Relaxed structures from a DFT study of these cases:
- a 2-atom Pt cluster on monolayer MoS2
- a single Pt adatom on monolayer MoS2
- a 3-atom Pt cluster on monolayer MoS2
- a 4-atom Pt cluster on monolayer MoS2
- a 5-atom Pt cluster on monolayer MoS2
- a 6-atom Pt cluster on monolayer MoS2

They can include metastable forms and reference structures, such as a clean host or a free molecule. Learned potentials proposed many of the starting structures, and made any amorphous part.

A slab (Mo16Pt3S32), relaxed in PBEsol:
51
Lattice="12.5632 0 0 6.2816 10.8801 0 0 0 21.3849" pbc="T T F"
S 1.571 0.897 1.957
S 4.711 0.907 1.965
S 7.851 0.897 1.957
S 10.993 0.895 1.953
S 3.151 3.632 1.96
S 6.271 3.632 1.96
S 9.415 3.629 1.965
S 12.571 3.629 1.965
S 4.711 6.348 1.97
S 7.843 6.353 1.961
S 10.993 6.353 1.95
S 14.143 6.352 1.961
S 6.279 9.066 1.968
S 9.42 9.065 1.963
S 12.566 9.065 1.963
S 15.706 9.066 1.968
Mo 9.425 0.001 3.522
Mo 12.561 0.001 3.522
Mo 1.587 2.71 3.511
Mo 4.711 2.722 3.525
Mo 7.835 2.71 3.511
Mo 10.993 2.706 3.507
Mo 3.14 5.44 3.527
Mo 6.282 5.44 3.527
Mo 9.422 5.456 3.512
Mo 12.563 5.456 3.512
Mo 4.711 8.161 3.528
Mo 7.85 8.16 3.525
Mo 10.993 8.159 3.518
Mo 14.136 8.16 3.525
Mo 9.421 10.877 3.521
Mo 12.564 10.877 3.521
S 1.572 0.907 5.08
S 4.711 0.903 5.079
S 7.85 0.907 5.08
S 10.993 0.914 5.081
S 3.14 3.624 5.083
S 6.283 3.624 5.083
S 9.408 3.625 5.059
S 12.578 3.625 5.059
S 4.711 6.347 5.086
S 7.856 6.347 5.083
S 10.993 6.348 5.077
S 14.129 6.347 5.083
S 6.282 9.071 5.084
S 9.425 9.065 5.08
S 12.561 9.065 5.08
S 15.704 9.071 5.084
Pt 9.773 3.594 7.223
Pt 12.212 3.594 7.223
Pt 10.993 3.555 9.359

A slab (Mo16Pt3S32, net moment 0.2 μB), relaxed in rev-vdW-DF2:
51
Lattice="12.6803 0 0 6.3402 10.9815 0 0 0 21.5842" pbc="T T F"
S 1.586 0.904 1.98
S 4.755 0.916 1.989
S 7.924 0.904 1.98
S 11.095 0.904 1.976
S 3.181 3.666 1.983
S 6.329 3.666 1.984
S 9.503 3.663 1.989
S 12.688 3.663 1.989
S 4.755 6.407 1.995
S 7.916 6.412 1.985
S 11.095 6.413 1.973
S 14.274 6.412 1.985
S 9.508 9.15 1.986
S 12.683 9.15 1.986
S 6.338 9.15 1.991
S 15.853 9.15 1.991
Mo 1.603 2.735 3.543
Mo 7.907 2.735 3.543
Mo 11.095 2.73 3.54
Mo 9.51 5.508 3.544
Mo 12.68 5.508 3.544
Mo 9.512 0.001 3.555
Mo 12.678 0.001 3.555
Mo 4.755 2.747 3.558
Mo 3.169 5.491 3.56
Mo 6.341 5.491 3.56
Mo 4.755 8.237 3.561
Mo 7.923 8.236 3.558
Mo 11.095 8.236 3.551
Mo 14.267 8.236 3.558
Mo 9.509 10.979 3.554
Mo 12.681 10.979 3.554
S 1.587 0.916 5.122
S 4.755 0.912 5.122
S 7.923 0.916 5.122
S 11.095 0.92 5.123
S 3.168 3.658 5.126
S 6.342 3.658 5.126
S 9.494 3.659 5.099
S 12.696 3.659 5.099
S 4.755 6.406 5.128
S 7.93 6.406 5.126
S 11.095 6.409 5.118
S 14.261 6.407 5.126
S 6.34 9.155 5.127
S 9.512 9.15 5.122
S 12.679 9.15 5.122
S 15.85 9.155 5.127
Pt 9.863 3.629 7.289
Pt 12.328 3.629 7.289
Pt 11.095 3.593 9.445

A slab (Mo16Pt4S32, net moment 2 μB), relaxed in r2SCAN+rVV10:
52
Lattice="12.6896 0 0 6.3448 10.9895 0 0 0 21.6" pbc="T T F"
S 1.579 0.902 2.001
S 4.759 0.939 2.009
S 7.92 0.938 1.993
S 11.118 0.911 1.994
S 3.18 3.629 1.988
S 9.517 3.645 1.988
S 12.691 3.647 1.976
S 4.777 6.395 2.03
S 7.914 6.398 2.034
S 11.105 6.42 1.962
S 14.262 6.417 1.95
S 6.342 9.155 2.027
S 9.519 9.171 1.985
S 12.68 9.179 1.979
S 15.863 9.169 1.999
S 6.344 3.691 2.062
Mo 9.514 0.027 3.537
Mo 1.58 2.736 3.546
Mo 11.11 2.743 3.545
Mo 9.551 5.478 3.532
Mo 12.688 5.493 3.514
Mo 15.812 5.475 3.513
Mo 11.104 8.249 3.535
Mo 14.255 8.245 3.529
Mo 0 0.001 3.573
Mo 3.175 0.004 3.555
Mo 6.344 0.008 3.554
Mo 4.753 2.747 3.587
Mo 7.943 2.749 3.574
Mo 6.352 5.496 3.609
Mo 17.427 8.243 3.564
Mo 7.952 8.254 3.558
S 1.589 0.918 5.118
S 4.757 0.903 5.122
S 7.938 0.91 5.114
S 11.099 0.923 5.113
S 3.144 3.669 5.108
S 9.541 3.665 5.108
S 12.69 3.67 5.09
S 4.612 6.393 5.092
S 11.132 6.409 5.081
S 14.245 6.409 5.076
S 6.37 9.122 5.15
S 9.539 9.172 5.106
S 12.684 9.157 5.095
S 15.808 9.198 5.102
S 6.367 3.583 5.221
S 8.113 6.465 5.16
Pt 6.441 5.619 6.408
Pt 5.904 8.2 7.129
Pt 16.102 8.739 7.194
Pt 4.118 6.247 7.453

A slab (Mo16Pt4S32, net moment 2 μB), relaxed in r2SCAN+rVV10:
52
Lattice="12.6896 0 0 6.3448 10.9895 0 0 0 21.6" pbc="T T F"
S 1.575 0.918 1.983
S 4.77 0.918 1.984
S 7.933 0.911 2.001
S 11.102 0.911 2.001
S 3.173 3.664 1.983
S 6.347 3.655 1.983
S 9.517 3.67 2.035
S 12.687 3.655 1.983
S 4.755 6.419 1.983
S 7.94 6.409 2.027
S 11.094 6.409 2.027
S 14.279 6.419 1.983
S 6.345 9.159 2.001
S 9.517 9.16 2.013
S 12.689 9.159 2.001
S 15.862 9.162 2.004
Mo 3.172 0.026 3.532
Mo 1.587 2.747 3.541
Mo 4.758 2.747 3.541
Mo 6.322 5.48 3.535
Mo 12.713 5.48 3.535
Mo 15.862 5.499 3.539
Mo -0.001 -0.001 3.556
Mo 6.346 0 3.556
Mo 9.517 0.001 3.562
Mo 7.916 2.736 3.559
Mo 11.118 2.737 3.559
Mo 9.517 5.491 3.599
Mo 4.76 8.243 3.555
Mo 14.275 8.243 3.555
Mo 7.924 8.257 3.569
Mo 11.111 8.258 3.569
S 1.592 0.926 5.102
S 4.753 0.925 5.103
S 7.925 0.909 5.119
S 11.11 0.909 5.118
S 9.518 3.605 5.145
S 3.172 3.665 5.093
S 6.327 3.656 5.108
S 12.708 3.656 5.107
S 4.75 6.404 5.102
S 7.868 6.411 5.108
S 11.167 6.411 5.106
S 14.285 6.404 5.102
S 6.336 9.164 5.122
S 9.517 9.209 5.135
S 12.698 9.165 5.122
S 15.862 9.155 5.113
Pt 9.538 4.17 7.248
Pt 9.535 8.605 7.218
Pt 8.205 6.37 7.286
Pt 10.875 6.375 7.298

A slab (Mo16Pt4S32, net moment 2 μB), relaxed in r2SCAN+rVV10:
52
Lattice="12.6896 0 0 6.3448 10.9895 0 0 0 21.6" pbc="T T F"
S 1.595 0.922 1.996
S 4.75 0.922 1.996
S 7.929 0.917 2.02
S 11.106 0.917 2.02
S 3.173 3.663 2.007
S 6.336 3.667 1.996
S 9.517 3.671 1.989
S 12.699 3.667 1.996
S 4.758 6.401 1.996
S 7.929 6.409 1.998
S 11.106 6.409 1.998
S 14.277 6.401 1.996
S 6.351 9.154 1.989
S 9.517 9.161 1.998
S 12.683 9.154 1.989
S 15.862 9.155 2.02
Mo 7.927 2.769 3.55
Mo 11.108 2.769 3.549
Mo 4.775 8.228 3.55
Mo 14.259 8.228 3.549
Mo 6.365 10.983 3.55
Mo 12.668 10.982 3.55
Mo 3.172 0.004 3.556
Mo 9.517 0 3.573
Mo 1.586 2.747 3.56
Mo 4.759 2.747 3.56
Mo 3.172 5.495 3.56
Mo 6.341 5.493 3.556
Mo 9.517 5.495 3.552
Mo 12.693 5.493 3.556
Mo 7.931 8.242 3.552
Mo 11.102 8.242 3.552
S 1.59 0.913 5.116
S 4.755 0.913 5.116
S 7.887 0.941 5.105
S 11.148 0.942 5.105
S 3.172 3.663 5.117
S 6.345 3.668 5.116
S 9.517 3.67 5.11
S 12.689 3.668 5.116
S 4.763 6.409 5.116
S 7.932 6.412 5.108
S 11.102 6.412 5.108
S 14.272 6.409 5.116
S 15.862 9.107 5.105
S 6.351 9.155 5.11
S 9.517 9.156 5.108
S 12.683 9.154 5.11
Pt 8.205 0.758 7.248
Pt 10.834 0.76 7.248
Pt 15.862 9.472 7.248
Pt 9.519 0 9.3

A slab (Mo16Pt4S32, net moment 2 μB), relaxed in PBEsol:
52
Lattice="12.5632 0 0 6.2816 10.8801 0 0 0 21.3849" pbc="T T F"
S 1.559 0.909 1.942
S 4.723 0.909 1.942
S 3.141 3.628 1.941
S 6.287 3.62 1.945
S 12.559 3.62 1.944
S 4.71 6.355 1.944
S 14.135 6.355 1.943
S 7.853 0.904 1.961
S 10.991 0.903 1.961
S 9.422 3.638 2.003
S 7.866 6.344 1.995
S 10.979 6.344 1.995
S 6.285 9.066 1.961
S 9.422 9.066 1.974
S 12.56 9.067 1.961
S 15.704 9.071 1.963
Mo -0.001 -0.001 3.518
Mo 3.141 0.025 3.495
Mo 6.282 -0.001 3.518
Mo 9.422 0.001 3.524
Mo 1.572 2.719 3.502
Mo 4.71 2.72 3.503
Mo 7.836 2.709 3.525
Mo 11.009 2.709 3.525
Mo 6.26 5.426 3.503
Mo 12.585 5.426 3.502
Mo 15.704 5.444 3.501
Mo 4.712 8.16 3.518
Mo 7.845 8.175 3.536
Mo 10.999 8.175 3.537
Mo 14.132 8.16 3.518
Mo 9.422 5.438 3.578
S 1.577 0.917 5.066
S 4.705 0.917 5.066
S 7.845 0.898 5.084
S 11 0.898 5.083
S 3.141 3.627 5.057
S 6.262 3.619 5.075
S 9.423 3.56 5.112
S 12.583 3.619 5.075
S 4.701 6.34 5.068
S 11.062 6.35 5.084
S 14.144 6.34 5.068
S 7.784 6.35 5.086
S 6.272 9.075 5.087
S 9.422 9.122 5.101
S 12.573 9.075 5.088
S 15.704 9.063 5.077
Pt 9.442 4.095 7.223
Pt 9.438 8.508 7.184
Pt 8.115 6.288 7.258
Pt 10.769 6.291 7.266

A slab (Mo16Pt4S32, net moment 2 μB), relaxed in rev-vdW-DF2:
52
Lattice="12.6803 0 0 6.3402 10.9815 0 0 0 21.5842" pbc="T T F"
S 1.574 0.917 1.967
S 4.766 0.917 1.967
S 7.927 0.912 1.985
S 11.094 0.912 1.985
S 3.17 3.662 1.967
S 6.343 3.654 1.968
S 9.51 3.671 2.023
S 12.678 3.654 1.968
S 4.753 6.414 1.968
S 7.938 6.403 2.015
S 11.083 6.403 2.015
S 14.267 6.414 1.968
S 6.342 9.152 1.985
S 9.51 9.152 1.997
S 12.678 9.152 1.985
S 15.85 9.155 1.988
Mo 3.17 0.025 3.529
Mo 1.586 2.745 3.537
Mo 4.754 2.745 3.537
Mo 6.318 5.476 3.535
Mo 12.703 5.476 3.535
Mo 15.851 5.495 3.535
Mo 0 0 3.552
Mo 6.341 -0.001 3.552
Mo 9.51 0.002 3.558
Mo 7.909 2.735 3.556
Mo 11.111 2.735 3.556
Mo 9.51 5.488 3.606
Mo 4.756 8.236 3.552
Mo 14.264 8.236 3.552
Mo 7.918 8.251 3.567
Mo 11.102 8.251 3.567
S 1.591 0.925 5.111
S 4.749 0.925 5.111
S 7.918 0.908 5.127
S 11.102 0.908 5.126
S 3.17 3.662 5.102
S 6.321 3.653 5.117
S 12.7 3.652 5.117
S 4.745 6.399 5.112
S 7.861 6.408 5.124
S 11.161 6.408 5.123
S 14.276 6.399 5.112
S 15.85 9.148 5.121
S 6.331 9.159 5.13
S 9.51 9.201 5.143
S 12.69 9.159 5.13
S 9.511 3.597 5.153
Pt 9.525 4.135 7.293
Pt 8.186 6.353 7.331
Pt 10.866 6.354 7.338
Pt 9.524 8.594 7.26

A slab (Mo16Pt4S32, net moment 2 μB), relaxed in PBEsol:
52
Lattice="12.5632 0 0 6.2816 10.8801 0 0 0 21.3849" pbc="T T F"
S 1.577 0.912 1.957
S 4.704 0.912 1.957
S 7.854 0.906 1.985
S 10.991 0.906 1.985
S 3.141 3.627 1.967
S 6.274 3.63 1.957
S 9.422 3.633 1.95
S 12.571 3.63 1.957
S 4.71 6.338 1.957
S 7.849 6.345 1.958
S 10.995 6.345 1.958
S 14.135 6.338 1.957
S 6.287 9.064 1.95
S 9.422 9.07 1.958
S 12.558 9.064 1.95
S 15.704 9.069 1.985
Mo 3.141 0.004 3.519
Mo 9.422 0 3.548
Mo 1.57 2.72 3.523
Mo 4.712 2.72 3.523
Mo 7.848 2.741 3.516
Mo 10.997 2.741 3.516
Mo 3.141 5.441 3.523
Mo 6.278 5.438 3.519
Mo 9.422 5.441 3.514
Mo 12.566 5.438 3.519
Mo 4.728 8.146 3.516
Mo 14.117 8.146 3.516
Mo 7.852 8.16 3.515
Mo 10.992 8.16 3.515
Mo 6.302 10.873 3.516
Mo 12.543 10.873 3.516
S 1.575 0.905 5.082
S 4.707 0.905 5.082
S 7.804 0.934 5.076
S 11.041 0.935 5.075
S 3.141 3.627 5.082
S 6.281 3.632 5.082
S 9.422 3.635 5.079
S 12.564 3.632 5.082
S 4.715 6.344 5.082
S 7.854 6.348 5.074
S 10.991 6.348 5.074
S 14.13 6.344 5.082
S 15.704 9.011 5.075
S 6.289 9.063 5.079
S 9.422 9.065 5.074
S 12.556 9.063 5.079
Pt 8.113 0.756 7.212
Pt 10.733 0.757 7.212
Pt 15.704 9.367 7.212
Pt 9.424 0 9.264

A slab (Mo16Pt4S32, net moment 2 μB), relaxed in rev-vdW-DF2:
52
Lattice="12.6803 0 0 6.3402 10.9815 0 0 0 21.5842" pbc="T T F"
S 1.594 0.921 1.981
S 4.747 0.921 1.981
S 7.926 0.914 2.006
S 11.094 0.914 2.006
S 3.17 3.66 1.992
S 6.331 3.665 1.981
S 9.51 3.669 1.973
S 12.69 3.665 1.981
S 4.755 6.396 1.981
S 7.923 6.404 1.983
S 11.098 6.404 1.983
S 14.266 6.396 1.981
S 6.348 9.147 1.973
S 12.673 9.147 1.973
S 9.51 9.154 1.983
S 15.851 9.152 2.006
Mo 7.921 2.767 3.546
Mo 11.099 2.767 3.546
Mo 9.51 5.491 3.549
Mo 4.772 8.222 3.546
Mo 7.926 8.236 3.549
Mo 11.095 8.236 3.549
Mo 14.249 8.222 3.546
Mo 6.361 10.974 3.546
Mo 12.66 10.974 3.546
Mo 3.17 0.004 3.554
Mo 9.51 0 3.577
Mo 1.584 2.745 3.557
Mo 4.756 2.745 3.557
Mo 3.17 5.492 3.557
Mo 6.337 5.489 3.554
Mo 12.684 5.489 3.554
S 1.588 0.912 5.125
S 4.752 0.912 5.125
S 7.879 0.942 5.115
S 11.142 0.942 5.115
S 3.17 3.66 5.126
S 6.341 3.664 5.125
S 9.51 3.667 5.12
S 12.679 3.664 5.125
S 4.759 6.405 5.125
S 7.927 6.407 5.118
S 11.094 6.407 5.118
S 14.261 6.405 5.125
S 6.346 9.148 5.12
S 9.51 9.149 5.118
S 12.675 9.148 5.12
S 15.85 9.098 5.115
Pt 8.186 0.765 7.28
Pt 10.836 0.765 7.28
Pt 15.851 9.451 7.28
Pt 9.511 0 9.348

A slab (Mo16Pt5S32), relaxed in r2SCAN+rVV10:
53
Lattice="12.6896 0 0 6.3448 10.9895 0 0 0 21.6" pbc="T T F"
S 14.274 6.412 1.944
S 1.574 0.904 2.009
S 4.748 0.928 1.986
S 7.97 0.92 2.024
S 9.534 3.629 2.026
S 12.675 3.629 2.022
S 3.176 3.654 1.98
S 6.364 3.652 2.006
S 4.768 6.413 1.981
S 7.915 6.415 1.989
S 11.075 6.41 1.983
S 6.35 9.174 2.011
S 9.49 9.172 1.982
S 12.677 9.183 1.983
S 15.885 9.188 2.021
S 11.099 0.919 2.06
Mo 6.343 0.033 3.538
Mo 4.759 2.75 3.547
Mo 6.342 5.493 3.549
Mo 9.488 5.481 3.541
Mo 12.689 5.496 3.502
Mo 15.857 5.497 3.518
Mo 14.276 8.241 3.502
Mo 11.075 8.259 3.524
Mo 3.169 0 3.553
Mo 1.603 2.74 3.552
Mo 7.939 2.742 3.582
Mo 11.108 2.741 3.62
Mo 4.772 8.231 3.553
Mo 7.928 8.244 3.557
Mo 6.347 10.988 3.591
Mo 15.869 10.987 3.619
S 14.288 6.403 5.047
S 1.605 0.921 5.123
S 4.758 0.924 5.106
S 7.913 0.914 5.14
S 3.177 3.68 5.101
S 6.336 3.668 5.111
S 9.508 3.68 5.141
S 12.765 3.696 5.144
S 4.744 6.399 5.102
S 7.922 6.405 5.108
S 11.07 6.41 5.068
S 6.349 9.142 5.125
S 15.872 9.075 5.146
S 9.521 9.158 5.106
S 12.674 9.188 5.067
S 11.117 0.907 5.17
Pt 13.385 4.626 7.062
Pt 15.376 8.07 7.066
Pt 11.658 6.466 7.156
Pt 12.92 8.637 7.153
Pt 13.811 6.677 8.646

A slab (Mo16Pt5S32, net moment 2 μB), relaxed in r2SCAN+rVV10:
53
Lattice="12.6896 0 0 6.3448 10.9895 0 0 0 21.6" pbc="T T F"
S 1.584 0.9 1.983
S 4.761 0.916 1.994
S 7.934 0.906 1.996
S 11.098 0.905 1.999
S 3.188 3.67 1.984
S 6.338 3.671 1.995
S 9.508 3.658 2.002
S 12.685 3.667 2.022
S 4.765 6.416 2.005
S 7.919 6.412 1.999
S 11.105 6.404 2.022
S 14.278 6.411 2.032
S 6.34 9.155 2.007
S 9.501 9.164 1.983
S 12.704 9.169 1.984
S 15.87 9.161 2.005
Mo 1.613 2.729 3.53
Mo 7.919 2.74 3.543
Mo 11.101 8.274 3.529
Mo 9.513 10.987 3.545
Mo -0.001 -0.001 3.556
Mo 4.758 2.749 3.55
Mo 11.084 2.73 3.556
Mo 3.192 5.487 3.56
Mo 6.343 5.497 3.563
Mo 9.492 5.486 3.556
Mo 12.693 5.497 3.584
Mo 4.757 8.241 3.566
Mo 7.93 8.241 3.556
Mo 14.279 8.262 3.56
Mo 12.691 10.988 3.551
Mo 15.863 10.987 3.563
S 1.593 0.915 5.102
S 4.756 0.915 5.101
S 7.925 0.919 5.111
S 11.103 0.912 5.117
S 12.723 3.597 5.088
S 3.177 3.652 5.108
S 6.344 3.656 5.111
S 9.5 3.653 5.141
S 4.764 6.409 5.123
S 7.927 6.412 5.117
S 14.317 6.435 5.122
S 11.063 6.473 5.088
S 6.349 9.16 5.114
S 9.521 9.164 5.102
S 12.682 9.166 5.108
S 15.863 9.164 5.123
Pt 12.733 3.92 7.25
Pt 10.116 4.01 7.185
Pt 11.347 6.32 7.25
Pt 13.95 6.223 7.276
Pt 12.61 5.449 9.302

A slab (Mo16Pt5S32, net moment 2 μB), relaxed in r2SCAN+rVV10:
53
Lattice="12.6896 0 0 6.3448 10.9895 0 0 0 21.6" pbc="T T F"
S 1.585 0.921 2.012
S 4.749 0.921 2.004
S 7.923 0.919 1.982
S 11.115 0.922 2.006
S 3.167 3.662 2.013
S 6.338 3.653 1.988
S 9.516 3.663 1.984
S 12.698 3.658 1.994
S 4.755 6.413 2.03
S 7.94 6.406 1.973
S 11.102 6.412 1.984
S 14.276 6.396 2.006
S 6.341 9.159 2.03
S 9.522 9.169 1.988
S 12.682 9.162 1.982
S 15.866 9.155 2.009
Mo 6.343 0.002 3.547
Mo 9.511 0.023 3.54
Mo 7.928 2.746 3.544
Mo 11.103 2.763 3.545
Mo 6.374 5.482 3.538
Mo 9.518 5.494 3.541
Mo 12.676 5.487 3.545
Mo 7.957 8.224 3.538
Mo 11.103 8.245 3.544
Mo 14.253 8.236 3.54
Mo 3.17 0 3.563
Mo 12.695 0.013 3.577
Mo 1.586 2.748 3.571
Mo 4.758 2.749 3.563
Mo 15.853 5.484 3.578
Mo 4.761 8.241 3.587
S 1.592 0.92 5.131
S 4.763 0.914 5.113
S 7.924 0.924 5.104
S 11.089 0.943 5.138
S 3.172 3.656 5.132
S 6.357 3.66 5.108
S 9.514 3.669 5.1
S 12.678 3.669 5.118
S 4.796 6.361 5.121
S 7.949 6.4 5.103
S 11.097 6.41 5.101
S 14.245 6.408 5.138
S 9.526 9.149 5.108
S 6.407 9.151 5.12
S 12.679 9.16 5.104
S 15.806 9.19 5.075
Pt 11.004 0.308 7.234
Pt 4.637 6.844 7.236
Pt 14.743 6.807 7.234
Pt 5.91 9.037 7.234
Pt 15.898 9.137 7.319

A slab (Mo16Pt5S32, net moment 2 μB), relaxed in r2SCAN+rVV10:
53
Lattice="12.6896 0 0 6.3448 10.9895 0 0 0 21.6" pbc="T T F"
S 1.588 0.925 1.994
S 4.746 0.922 1.982
S 7.936 0.915 2.02
S 11.112 0.91 2.003
S 3.165 3.669 2.005
S 6.343 3.666 2.03
S 9.52 3.659 2.021
S 12.7 3.664 1.999
S 4.751 6.413 2.006
S 7.919 6.417 1.984
S 11.118 6.412 1.982
S 14.282 6.407 2.006
S 12.695 9.144 1.981
S 15.867 9.149 1.999
S 6.338 9.151 1.995
S 9.516 9.158 1.989
Mo 3.172 0.002 3.546
Mo 9.52 5.526 3.534
Mo 7.929 8.242 3.546
Mo 11.108 8.239 3.54
Mo 6.357 10.983 3.546
Mo 12.663 10.971 3.532
Mo 4.739 2.74 3.558
Mo 7.928 2.749 3.579
Mo 11.128 2.74 3.559
Mo 1.587 2.751 3.563
Mo 3.174 5.494 3.568
Mo 6.342 5.515 3.562
Mo 12.691 5.494 3.557
Mo 4.756 8.24 3.564
Mo 14.277 8.242 3.557
Mo 15.88 10.972 3.559
S 1.59 0.909 5.111
S 4.751 0.905 5.107
S 7.896 0.853 5.089
S 11.123 0.904 5.144
S 3.168 3.66 5.124
S 6.306 3.684 5.122
S 9.555 3.722 5.089
S 12.694 3.666 5.12
S 4.758 6.417 5.126
S 7.938 6.424 5.109
S 11.101 6.421 5.104
S 14.273 6.412 5.117
S 6.353 9.158 5.112
S 9.519 9.157 5.097
S 12.68 9.155 5.103
S 15.862 9.153 5.12
Pt 10.507 1.25 7.187
Pt 9.279 3.566 7.25
Pt 7.888 1.17 7.251
Pt 6.675 3.473 7.276
Pt 8.013 2.699 9.303

A slab (Mo16Pt5S32, net moment 2 μB), relaxed in PBEsol:
53
Lattice="12.5632 0 0 6.2816 10.8801 0 0 0 21.3849" pbc="T T F"
S 7.847 0.909 1.946
S 6.275 3.618 1.949
S 9.419 3.627 1.942
S 12.572 3.622 1.95
S 7.857 6.344 1.935
S 10.991 6.35 1.942
S 9.427 9.077 1.949
S 12.559 9.07 1.946
S 1.568 0.91 1.971
S 4.704 0.911 1.964
S 11.005 0.91 1.964
S 3.137 3.627 1.971
S 14.137 6.334 1.964
S 4.706 6.354 1.998
S 6.273 9.068 1.998
S 15.711 9.063 1.984
Mo 3.139 0 3.525
Mo 6.281 0 3.512
Mo 9.42 0.025 3.51
Mo 12.566 0.015 3.543
Mo 4.71 2.722 3.525
Mo 7.849 2.72 3.507
Mo 10.993 2.735 3.505
Mo 14.132 2.721 3.53
Mo 6.309 5.427 3.506
Mo 9.422 5.44 3.502
Mo 12.55 5.433 3.505
Mo 15.692 5.43 3.543
Mo 7.877 8.142 3.506
Mo 14.111 8.15 3.511
Mo 10.992 8.162 3.507
Mo 4.714 8.159 3.568
S 1.578 0.913 5.095
S 4.715 0.905 5.078
S 7.846 0.916 5.072
S 10.982 0.942 5.106
S 3.139 3.617 5.095
S 6.294 3.622 5.074
S 9.421 3.634 5.063
S 12.551 3.634 5.077
S 4.747 6.29 5.093
S 7.87 6.336 5.072
S 10.986 6.345 5.063
S 14.098 6.339 5.106
S 6.349 9.064 5.093
S 9.432 9.058 5.074
S 12.552 9.067 5.072
S 15.645 9.101 5.054
Pt 10.901 0.307 7.197
Pt 14.61 6.726 7.197
Pt 4.619 6.755 7.217
Pt 5.882 8.946 7.217
Pt 15.757 9.037 7.282

A slab (Mo16Pt5S32, net moment 2 μB), relaxed in rev-vdW-DF2:
53
Lattice="12.6803 0 0 6.3402 10.9815 0 0 0 21.5842" pbc="T T F"
S 1.583 0.92 1.996
S 4.747 0.92 1.989
S 7.919 0.919 1.969
S 11.107 0.921 1.988
S 3.165 3.66 1.996
S 6.334 3.651 1.974
S 9.507 3.66 1.969
S 12.689 3.656 1.977
S 4.751 6.411 2.017
S 7.932 6.402 1.958
S 11.094 6.408 1.969
S 14.266 6.392 1.988
S 15.856 9.148 2
S 6.334 9.152 2.017
S 9.515 9.161 1.974
S 12.674 9.155 1.969
Mo 6.339 0.001 3.545
Mo 9.507 0.024 3.54
Mo 7.923 2.745 3.542
Mo 11.095 2.761 3.541
Mo 6.369 5.478 3.537
Mo 9.511 5.49 3.537
Mo 12.667 5.483 3.541
Mo 7.95 8.218 3.537
Mo 11.094 8.238 3.543
Mo 14.242 8.227 3.54
Mo 3.168 -0.001 3.559
Mo 12.684 0.015 3.574
Mo 4.755 2.748 3.559
Mo 14.264 2.746 3.566
Mo 15.839 5.48 3.574
Mo 4.757 8.235 3.594
S 1.592 0.92 5.139
S 4.759 0.913 5.122
S 7.918 0.923 5.114
S 11.084 0.945 5.146
S 3.169 3.652 5.139
S 6.352 3.658 5.118
S 9.508 3.668 5.109
S 12.668 3.667 5.124
S 4.79 6.354 5.13
S 7.943 6.395 5.114
S 11.088 6.404 5.109
S 14.234 6.401 5.147
S 6.403 9.147 5.13
S 9.519 9.142 5.118
S 12.67 9.153 5.114
S 15.794 9.184 5.088
Pt 11.005 0.314 7.272
Pt 4.667 6.814 7.287
Pt 14.746 6.783 7.272
Pt 5.942 9.029 7.288
Pt 15.901 9.123 7.35

A slab (Mo16Pt5S32, net moment 2 μB), relaxed in PBEsol:
53
Lattice="12.5632 0 0 6.2816 10.8801 0 0 0 21.3849" pbc="T T F"
S 4.7 0.913 1.945
S 11.006 6.348 1.943
S 7.839 6.351 1.947
S 12.568 9.054 1.943
S 1.575 0.915 1.955
S 7.858 0.907 1.986
S 10.999 0.902 1.962
S 3.134 3.632 1.965
S 6.281 3.63 1.994
S 9.425 3.622 1.986
S 12.572 3.626 1.96
S 4.706 6.349 1.967
S 14.14 6.343 1.966
S 6.276 9.059 1.955
S 9.421 9.068 1.951
S 15.709 9.06 1.96
Mo 3.141 0.002 3.511
Mo 4.693 2.713 3.524
Mo 7.848 2.722 3.549
Mo 11.016 2.71 3.525
Mo 14.134 2.723 3.527
Mo 3.142 5.439 3.53
Mo 12.564 5.439 3.519
Mo 6.278 5.46 3.529
Mo 9.424 5.471 3.5
Mo 7.851 8.159 3.51
Mo 10.997 8.158 3.505
Mo 14.134 8.16 3.519
Mo 17.272 8.159 3.526
Mo 6.292 10.874 3.509
Mo 12.537 10.863 3.499
Mo 15.724 10.864 3.525
S 7.82 0.844 5.06
S 1.573 0.899 5.076
S 4.705 0.897 5.077
S 11.015 0.894 5.11
S 3.135 3.624 5.09
S 6.238 3.649 5.093
S 12.567 3.63 5.086
S 9.461 3.685 5.06
S 14.13 6.349 5.081
S 4.708 6.354 5.091
S 7.86 6.359 5.078
S 10.992 6.356 5.07
S 6.29 9.068 5.076
S 9.424 9.065 5.065
S 12.555 9.063 5.07
S 15.704 9.061 5.086
Pt 7.803 1.154 7.219
Pt 10.402 1.245 7.158
Pt 6.584 3.453 7.242
Pt 9.184 3.543 7.218
Pt 7.919 2.68 9.268

A slab (Mo16Pt5S32, net moment 2 μB), relaxed in rev-vdW-DF2:
53
Lattice="12.6803 0 0 6.3402 10.9815 0 0 0 21.5842" pbc="T T F"
S 1.589 0.922 1.979
S 4.744 0.921 1.97
S 7.928 0.916 2.008
S 11.105 0.909 1.984
S 3.165 3.665 1.989
S 6.339 3.662 2.017
S 9.511 3.657 2.008
S 12.69 3.661 1.982
S 4.749 6.408 1.99
S 7.914 6.412 1.97
S 11.107 6.408 1.968
S 14.271 6.403 1.991
S 6.336 9.145 1.979
S 12.685 9.14 1.968
S 15.854 9.143 1.982
S 9.508 9.152 1.975
Mo 3.17 0.002 3.545
Mo 9.512 5.522 3.534
Mo 7.924 8.235 3.545
Mo 11.099 8.234 3.539
Mo 6.351 10.975 3.543
Mo 12.654 10.965 3.534
Mo 1.585 2.748 3.557
Mo 4.736 2.738 3.559
Mo 7.922 2.747 3.582
Mo 11.119 2.736 3.553
Mo 3.172 5.49 3.563
Mo 6.337 5.511 3.559
Mo 12.681 5.49 3.553
Mo 4.753 8.235 3.557
Mo 14.266 8.236 3.553
Mo 15.871 10.965 3.554
S 1.588 0.909 5.119
S 4.747 0.904 5.12
S 7.897 0.853 5.1
S 11.113 0.905 5.15
S 3.163 3.658 5.133
S 6.3 3.684 5.132
S 9.55 3.716 5.1
S 12.684 3.662 5.127
S 4.754 6.414 5.133
S 7.931 6.419 5.12
S 11.095 6.416 5.114
S 14.262 6.408 5.125
S 12.672 9.147 5.114
S 15.851 9.147 5.127
S 6.347 9.151 5.119
S 9.512 9.15 5.108
Pt 10.513 1.249 7.23
Pt 7.883 1.158 7.285
Pt 6.65 3.482 7.307
Pt 9.279 3.574 7.284
Pt 7.999 2.703 9.35
